Relaxed structures from a DFT study of CHNC(CH3)NC adsorbed on Rh(111)

They can include metastable forms and reference structures, such as a clean host or a free molecule. Learned potentials proposed many of the starting structures, and made any amorphous part.

A slab (C4H4N2Rh64), relaxed in rev-vdW-DF2 with the first 32 atoms held:
74
Lattice="10.7803 0 0 -5.3901 9.336 0 0 0 25" pbc="T T F"
Rh 0 1.556 6
Rh 2.695 1.556 6
Rh 5.39 1.556 6
Rh 8.085 1.556 6
Rh -1.347 3.89 6
Rh 1.347 3.89 6
Rh 4.043 3.89 6
Rh 6.738 3.89 6
Rh -2.695 6.224 6
Rh 0 6.224 6
Rh 2.695 6.224 6
Rh 5.39 6.224 6
Rh -4.043 8.558 6
Rh -1.348 8.558 6
Rh 1.348 8.558 6
Rh 4.043 8.558 6
Rh 1.347 0.778 8.2
Rh 4.043 0.778 8.2
Rh 6.738 0.778 8.2
Rh 9.433 0.778 8.2
Rh 0 3.112 8.2
Rh 2.695 3.112 8.2
Rh 5.39 3.112 8.2
Rh 8.085 3.112 8.2
Rh -1.347 5.446 8.2
Rh 1.347 5.446 8.2
Rh 4.043 5.446 8.2
Rh 6.738 5.446 8.2
Rh -2.695 7.78 8.2
Rh 0 7.78 8.2
Rh 2.695 7.78 8.2
Rh 5.39 7.78 8.2
Rh 8.079 0.002 10.366
Rh 1.341 2.338 10.364
Rh 4.041 2.336 10.365
Rh 6.729 2.34 10.365
Rh 9.424 2.343 10.361
Rh -0.016 4.678 10.366
Rh 2.691 4.672 10.363
Rh 5.396 4.678 10.38
Rh 8.079 4.67 10.374
Rh -1.358 7.003 10.379
Rh 1.338 7.009 10.367
Rh 4.037 7.003 10.365
Rh 6.733 7.001 10.371
Rh -5.389 9.332 10.359
Rh -2.699 9.325 10.367
Rh -0.001 9.331 10.371
Rh -0.014 1.56 12.526
Rh 2.689 1.551 12.534
Rh 5.38 1.567 12.53
Rh 8.07 1.579 12.529
Rh -1.335 3.845 12.528
Rh 1.331 3.893 12.531
Rh 3.987 3.872 12.529
Rh 2.691 6.226 12.537
Rh 4.046 8.55 12.527
Rh -4.091 8.607 12.527
Rh 1.386 8.587 12.532
Rh -2.69 6.234 12.596
Rh 0.051 6.215 12.619
Rh -1.338 8.612 12.623
Rh 6.691 3.891 12.652
Rh 5.357 6.2 12.652
C -1.253 7.056 13.87
C 6.263 5.18 14.23
N -3.358 5.859 14.432
H 5.676 4.84 15.099
N -1.488 6.928 15.164
C -2.616 6.285 15.478
C -3.045 6.037 16.883
H 7.648 4.957 17.077
H 6.748 6.488 17.073
H -2.314 6.469 17.573

A slab (C4H4N2Rh64), relaxed in rev-vdW-DF2 with the first 32 atoms held:
74
Lattice="10.7803 0 0 -5.3901 9.336 0 0 0 25" pbc="T T F"
Rh 0 1.556 6
Rh 2.695 1.556 6
Rh 5.39 1.556 6
Rh 8.085 1.556 6
Rh -1.347 3.89 6
Rh 1.347 3.89 6
Rh 4.043 3.89 6
Rh 6.738 3.89 6
Rh -2.695 6.224 6
Rh 0 6.224 6
Rh 2.695 6.224 6
Rh 5.39 6.224 6
Rh -4.043 8.558 6
Rh -1.348 8.558 6
Rh 1.348 8.558 6
Rh 4.043 8.558 6
Rh 1.347 0.778 8.2
Rh 4.043 0.778 8.2
Rh 6.738 0.778 8.2
Rh 9.433 0.778 8.2
Rh 0 3.112 8.2
Rh 2.695 3.112 8.2
Rh 5.39 3.112 8.2
Rh 8.085 3.112 8.2
Rh -1.347 5.446 8.2
Rh 1.347 5.446 8.2
Rh 4.043 5.446 8.2
Rh 6.738 5.446 8.2
Rh -2.695 7.78 8.2
Rh 0 7.78 8.2
Rh 2.695 7.78 8.2
Rh 5.39 7.78 8.2
Rh 2.691 0.002 10.359
Rh 5.385 0.002 10.364
Rh 8.077 0.003 10.359
Rh 1.345 2.33 10.366
Rh 4.044 2.338 10.374
Rh 6.73 2.34 10.372
Rh 9.427 2.332 10.364
Rh -0.006 4.666 10.365
Rh 2.703 4.669 10.366
Rh 5.384 4.655 10.362
Rh 8.069 4.668 10.365
Rh -1.363 6.997 10.359
Rh 1.354 6.995 10.357
Rh 4.049 6.997 10.381
Rh 6.724 6.998 10.382
Rh 5.383 9.33 10.376
Rh 2.678 1.547 12.528
Rh 5.385 1.506 12.524
Rh 8.084 1.546 12.535
Rh -0.011 1.608 12.537
Rh -1.371 3.89 12.528
Rh 1.361 3.884 12.529
Rh -2.652 6.215 12.528
Rh -0.008 6.222 12.525
Rh 2.635 6.219 12.527
Rh -1.367 8.545 12.528
Rh 1.349 8.547 12.526
Rh 4.042 3.857 12.65
Rh 6.727 3.86 12.641
Rh 5.386 6.247 12.608
Rh -4.032 8.588 12.639
Rh 4.012 8.595 12.644
C 5.378 7.896 13.921
C 5.388 4.108 14.213
N 5.384 5.452 14.426
H 5.387 3.428 15.08
N 5.378 7.592 15.202
C 5.38 6.29 15.491
C 5.378 5.766 16.886
H 6.256 5.126 17.062
H 4.48 5.155 17.07
H 5.394 6.602 17.592

A slab (C4H4N2Rh64), relaxed in rev-vdW-DF2 with the first 32 atoms held:
74
Lattice="10.7803 0 0 -5.3901 9.336 0 0 0 25" pbc="T T F"
Rh 0 1.556 6
Rh 2.695 1.556 6
Rh 5.39 1.556 6
Rh 8.085 1.556 6
Rh -1.347 3.89 6
Rh 1.347 3.89 6
Rh 4.043 3.89 6
Rh 6.738 3.89 6
Rh -2.695 6.224 6
Rh 0 6.224 6
Rh 2.695 6.224 6
Rh 5.39 6.224 6
Rh -4.043 8.558 6
Rh -1.348 8.558 6
Rh 1.348 8.558 6
Rh 4.043 8.558 6
Rh 1.347 0.778 8.2
Rh 4.043 0.778 8.2
Rh 6.738 0.778 8.2
Rh 9.433 0.778 8.2
Rh 0 3.112 8.2
Rh 2.695 3.112 8.2
Rh 5.39 3.112 8.2
Rh 8.085 3.112 8.2
Rh -1.347 5.446 8.2
Rh 1.347 5.446 8.2
Rh 4.043 5.446 8.2
Rh 6.738 5.446 8.2
Rh -2.695 7.78 8.2
Rh 0 7.78 8.2
Rh 2.695 7.78 8.2
Rh 5.39 7.78 8.2
Rh 2.686 0.004 10.366
Rh 5.401 0.009 10.366
Rh 8.082 0.001 10.371
Rh 1.332 2.331 10.367
Rh 4.047 2.341 10.363
Rh 6.737 2.332 10.38
Rh 9.409 2.325 10.386
Rh -0.014 4.668 10.359
Rh 2.698 4.673 10.361
Rh 5.385 4.667 10.369
Rh 8.081 4.66 10.366
Rh -1.356 7.007 10.364
Rh 1.346 7.009 10.356
Rh 4.039 7.015 10.381
Rh 6.731 7.005 10.364
Rh 5.371 9.332 10.372
Rh 0.022 1.573 12.521
Rh 2.688 1.562 12.533
Rh -1.321 3.922 12.526
Rh 1.337 3.897 12.526
Rh 3.992 3.921 12.529
Rh -2.699 6.23 12.534
Rh -0.01 6.224 12.524
Rh 2.68 6.228 12.526
Rh 5.392 6.231 12.539
Rh 1.314 8.514 12.513
Rh -4.027 8.559 12.535
Rh -1.354 8.568 12.531
Rh 5.327 1.559 12.614
Rh 6.721 3.954 12.618
Rh 8.096 1.54 12.685
Rh 4.072 8.546 12.703
C 6.628 2.44 13.852
C 3.723 9.081 14.52
N 8.405 0.856 14.568
N 6.716 2.265 15.181
H 3.971 8.53 15.441
C 7.63 1.416 15.576
C 7.808 1.001 16.994
H 2.131 9.28 17.125
H 8.858 1.1 17.306
H 7.174 1.62 17.636

A slab (C4H4N2Rh64), relaxed in rev-vdW-DF2 with the first 32 atoms held:
74
Lattice="10.7803 0 0 -5.3901 9.336 0 0 0 25" pbc="T T F"
Rh 0 1.556 6
Rh 2.695 1.556 6
Rh 5.39 1.556 6
Rh 8.085 1.556 6
Rh -1.347 3.89 6
Rh 1.347 3.89 6
Rh 4.043 3.89 6
Rh 6.738 3.89 6
Rh -2.695 6.224 6
Rh 0 6.224 6
Rh 2.695 6.224 6
Rh 5.39 6.224 6
Rh -4.043 8.558 6
Rh -1.348 8.558 6
Rh 1.348 8.558 6
Rh 4.043 8.558 6
Rh 1.347 0.778 8.2
Rh 4.043 0.778 8.2
Rh 6.738 0.778 8.2
Rh 9.433 0.778 8.2
Rh 0 3.112 8.2
Rh 2.695 3.112 8.2
Rh 5.39 3.112 8.2
Rh 8.085 3.112 8.2
Rh -1.347 5.446 8.2
Rh 1.347 5.446 8.2
Rh 4.043 5.446 8.2
Rh 6.738 5.446 8.2
Rh -2.695 7.78 8.2
Rh 0 7.78 8.2
Rh 2.695 7.78 8.2
Rh 5.39 7.78 8.2
Rh 2.685 0.003 10.361
Rh 5.392 0.016 10.383
Rh 8.079 0.006 10.371
Rh 10.771 0.001 10.366
Rh 1.342 2.335 10.366
Rh 4.061 2.336 10.391
Rh 6.739 2.34 10.364
Rh 9.419 2.334 10.364
Rh -0.011 4.671 10.356
Rh 2.697 4.674 10.354
Rh 5.387 4.675 10.355
Rh 8.079 4.67 10.357
Rh -1.359 7.005 10.358
Rh 1.348 7.014 10.361
Rh 4.044 6.999 10.38
Rh 6.729 6.996 10.372
Rh 2.639 1.541 12.529
Rh -0.019 1.556 12.534
Rh -1.323 3.909 12.516
Rh 1.324 3.895 12.527
Rh -2.671 6.248 12.528
Rh -0.011 6.229 12.523
Rh 2.649 6.246 12.526
Rh -4.07 8.548 12.536
Rh -1.372 8.549 12.521
Rh 1.338 8.546 12.529
Rh 4.033 8.565 12.542
Rh 5.333 1.487 12.634
Rh 3.952 3.885 12.552
Rh 6.796 3.893 12.622
Rh 8.064 1.565 12.652
Rh 5.378 6.231 12.678
C 5.379 4.624 13.844
C 7.166 2.549 14.175
N 5.981 2.006 14.628
H 7.831 2.947 14.964
N 4.893 4.109 14.96
C 5.014 2.781 15.193
H 4.006 1.043 15.909
H 3.013 2.553 15.929
C 4.013 2.126 16.083
H 4.296 2.305 17.134

A slab (C4H4N2Rh64), relaxed in rev-vdW-DF2 with the first 32 atoms held:
74
Lattice="10.7803 0 0 -5.3901 9.336 0 0 0 25" pbc="T T F"
Rh 0 1.556 6
Rh 2.695 1.556 6
Rh 5.39 1.556 6
Rh 8.085 1.556 6
Rh -1.347 3.89 6
Rh 1.347 3.89 6
Rh 4.043 3.89 6
Rh 6.738 3.89 6
Rh -2.695 6.224 6
Rh 0 6.224 6
Rh 2.695 6.224 6
Rh 5.39 6.224 6
Rh -4.043 8.558 6
Rh -1.348 8.558 6
Rh 1.348 8.558 6
Rh 4.043 8.558 6
Rh 1.347 0.778 8.2
Rh 4.043 0.778 8.2
Rh 6.738 0.778 8.2
Rh 9.433 0.778 8.2
Rh 0 3.112 8.2
Rh 2.695 3.112 8.2
Rh 5.39 3.112 8.2
Rh 8.085 3.112 8.2
Rh -1.347 5.446 8.2
Rh 1.347 5.446 8.2
Rh 4.043 5.446 8.2
Rh 6.738 5.446 8.2
Rh -2.695 7.78 8.2
Rh 0 7.78 8.2
Rh 2.695 7.78 8.2
Rh 5.39 7.78 8.2
Rh 1.345 2.339 10.366
Rh 4.042 2.345 10.373
Rh 6.731 2.335 10.362
Rh 9.427 2.334 10.361
Rh -0.002 4.667 10.371
Rh 2.706 4.675 10.366
Rh 5.383 4.663 10.369
Rh 8.074 4.669 10.36
Rh -1.366 6.993 10.365
Rh 1.348 7.001 10.356
Rh 4.041 6.997 10.373
Rh 6.703 6.986 10.401
Rh -2.711 9.332 10.36
Rh -0.006 9.334 10.358
Rh 2.688 9.33 10.364
Rh 5.387 9.327 10.362
Rh 2.675 1.547 12.528
Rh 5.382 1.511 12.515
Rh -0.004 1.568 12.531
Rh 8.088 1.557 12.535
Rh -1.354 3.891 12.53
Rh 1.366 3.893 12.534
Rh -2.696 6.224 12.529
Rh -0.016 6.22 12.532
Rh -1.367 8.546 12.525
Rh -4.02 8.58 12.532
Rh 1.295 8.573 12.522
Rh 4.057 3.799 12.645
Rh 6.761 3.85 12.611
Rh 2.614 6.242 12.586
Rh 4.02 8.644 12.611
Rh 5.38 6.223 12.698
C 3.91 7.167 13.853
C 5.55 3.954 14.203
N 5.317 5.265 14.482
H 5.507 3.222 15.025
N 3.886 6.902 15.158
C 4.575 5.822 15.487
H 3.754 4.324 16.76
C 4.464 5.167 16.819
H 5.432 4.772 17.157
H 4.078 5.886 17.55
